Relaxed surfaces of CsS3Se3 (P1)

Miller indices refer to the conventional cell with roughly a = 6.1 Å, b = 5.4 Å, c = 14.5 Å, alpha = 104.0°, beta = 96.4°, gamma = 69.9°. A slab's termination, or an adsorbate's site, needn't be the most stable one. Unless it was free, the lattice is the bulk crystal's, which may come from another functional.

A (010) slab (6 Cs, 18 S and 18 Se atoms), relaxed in r2SCAN+rVV10 with the first 16 atoms held:
42
Lattice="6.1099 0 0 -1.6301 14.4223 0 0 0 31.6128" pbc="T T F"
Cs 0.978 10.739 13.138
Cs 4.493 2.088 13.526
Se 1.571 4.792 14.204
S 3.992 12.075 14.639
S 4.01 10.036 14.738
Se 2.367 6.792 15.206
Se 0.354 8.039 15.481
S 2.284 0.182 15.628
Se 0.666 3.725 16.107
Se 4.721 4.917 16.319
S 1.264 12.828 16.534
S 3.339 12.819 16.452
S 3.156 1.709 16.656
Se -0.64 6.936 17.334
Cs 2.839 9.633 18.087
Cs 0.245 0.983 18.474
Cs -1.171 12.361 8.67
Se -0.396 5.948 9.236
S 1.838 11.275 9.695
S 1.906 13.313 9.892
Se 0.365 7.989 10.103
Se 4.432 9.161 10.445
S 0.446 1.3 10.756
Se 4.863 4.869 11.116
Se 2.777 6.012 11.331
S 1.29 2.927 11.616
S 1.396 13.901 11.791
S -0.71 14.071 11.898
Se 3.527 8.031 12.333
Se 3.46 3.717 19.174
S -0.234 8.829 19.695
S -0.323 10.845 19.891
Se 4.251 5.716 20.161
Se 2.204 6.92 20.452
S 2.566 13.385 20.494
Se 2.59 2.646 21.116
Se 0.536 3.811 21.449
S 2.849 11.563 21.461
S 4.982 0.458 21.649
S -1.2 11.331 21.691
Se 1.317 5.849 22.323
Cs 0.359 14.141 23.046

A (1-12) slab (8 Cs, 24 S and 24 Se atoms), relaxed in r2SCAN+rVV10 with the first 21 atoms held:
56
Lattice="9.4474 0 0 -3.9266 14.8647 0 0 0 30.4629" pbc="T T F"
S 0.883 2.244 12.958
S 6.573 1.283 13.698
Se 2.449 8.082 14.296
Se 1.613 11.663 14.263
Cs -0.638 5.844 14.423
S 5.073 6.168 14.403
Se -2.102 11.071 14.4
S 2.951 14.427 14.755
Cs -0.527 14.805 14.818
S 3.977 4.513 14.862
Se 0.686 9.568 14.909
S 6.884 2.894 14.954
Se 5.645 12.627 15.01
Se 6.383 9.007 15.069
S 5.175 3.298 16.063
S 1.417 2.338 16.803
Se 6.741 9.137 17.401
Se 5.905 12.717 17.368
Cs 3.654 6.899 17.528
S -0.082 7.222 17.509
Se 2.19 12.126 17.505
Se -0.668 9.238 8.526
Se -2.515 10.646 8.831
Se -1.573 7.13 8.91
S 2.488 0.189 10.687
Se -1.756 7.059 11.25
Se -2.626 10.678 11.186
Cs 4.292 5.006 11.282
S 0.731 5.107 11.281
Se 3.012 10.033 11.271
S -0.277 3.39 11.682
Se 5.839 8.538 11.656
Cs 4.687 13.87 11.722
S -1.299 13.338 11.779
S 2.671 1.814 11.948
Se 1.315 11.609 11.899
Se 2.049 7.999 11.98
S 1.745 0.641 17.888
Cs 7.715 0.941 17.938
S 1.727 3.966 18.035
S -1.181 5.571 17.963
Se 5.012 10.631 18.08
Se 0.462 13.675 18.061
Se 1.244 10.054 18.198
S 0.022 4.349 19.154
S 5.605 3.271 19.696
Se 0.572 13.738 20.416
Se 1.544 10.181 20.539
Cs -1.651 8.016 20.576
S 4.096 8.449 20.555
S 5.947 1.597 20.806
S 6.059 4.941 20.827
Cs 2.612 2.149 20.992
S 3.178 6.675 20.972
Se -0.316 11.632 21.045
S 4.468 5.494 22.063

A (101) slab (12 Cs, 36 S and 36 Se atoms), relaxed in r2SCAN+rVV10 with the first 32 atoms held:
84
Lattice="10.8028 0 0 0.2184 15.373 0 0 0 32.1342" pbc="T T F"
Se 2.285 6.361 13.414
Se 7.687 6.361 13.414
Cs 2.441 11.787 13.441
Cs 7.843 11.787 13.441
Se 4.5 8.495 14.327
Se 9.902 8.495 14.327
Cs 4.506 3.122 14.495
Cs 9.907 3.122 14.495
S 1.886 0.289 14.957
S 7.288 0.289 14.957
S 0.7 14.201 15.452
S 6.102 14.201 15.452
Se 5.258 10.371 15.59
Se 10.66 10.371 15.59
Se 5.274 6.696 15.678
Se 10.676 6.696 15.678
S 1.759 4.337 16.425
S 7.16 4.337 16.425
S 1.63 12.868 16.679
S 7.032 12.868 16.679
S 2.528 1.108 16.755
S 7.93 1.108 16.755
Se 3.608 10.429 17.28
Se 9.009 10.429 17.28
S 1.245 2.603 17.373
S 6.646 2.603 17.373
Se 3.694 6.739 17.449
Se 9.095 6.739 17.449
Se 4.391 8.668 18.665
Se 9.792 8.668 18.665
Cs 4.547 14.094 18.693
Cs 9.948 14.094 18.693
Cs 10.919 8.906 8.626
Se 2.498 6.204 8.987
Se 7.043 6.074 9.063
Cs 2.343 0.892 9.441
Cs 7.696 0.504 9.635
S 10.952 13.421 9.721
S 5.313 13.292 9.886
Se 7.869 8.009 10.097
S 3.876 11.836 10.15
S 9.496 11.958 10.089
Se 8.159 4.387 10.284
Se 3.259 8.144 10.297
Se 3.131 4.432 10.397
S 10.323 2.013 11.091
S 5.006 1.942 11.19
S 4.706 10.406 11.337
S 10.277 10.593 11.367
S 0.697 14.216 11.566
S 5.738 14.078 11.791
Se 1.574 8.136 12.005
Se 1.554 4.483 12.147
Se 6.604 8.048 12.138
S 4.299 0.311 12.2
S 9.955 0.309 12.159
Se 6.952 4.387 12.309
Se 1.234 10.73 19.55
Se 6.608 10.754 19.591
Cs 1.335 5.48 19.739
Cs 6.694 5.255 19.901
S 9.317 2.381 19.986
S 3.867 2.489 20.186
S 2.364 1.107 20.63
S 7.817 1.193 20.755
Se 1.948 12.679 20.82
Se 7.407 12.691 20.842
Se 1.983 8.94 20.967
Se 7.326 8.94 20.977
S 9.421 6.599 21.498
S 10.267 3.314 21.641
S 4.003 6.619 21.571
S 3.419 15.051 21.817
S 8.893 15.094 21.866
S 4.532 3.307 21.991
S 9.145 4.832 22.47
Se 0.301 12.598 22.514
S 3.401 4.939 22.555
Se 5.862 12.695 22.613
Se 0.362 8.958 22.67
Se 5.783 9.026 22.747
Cs 0.655 0.767 23.751
Se 1.077 10.88 23.889
Se 6.616 10.92 23.917
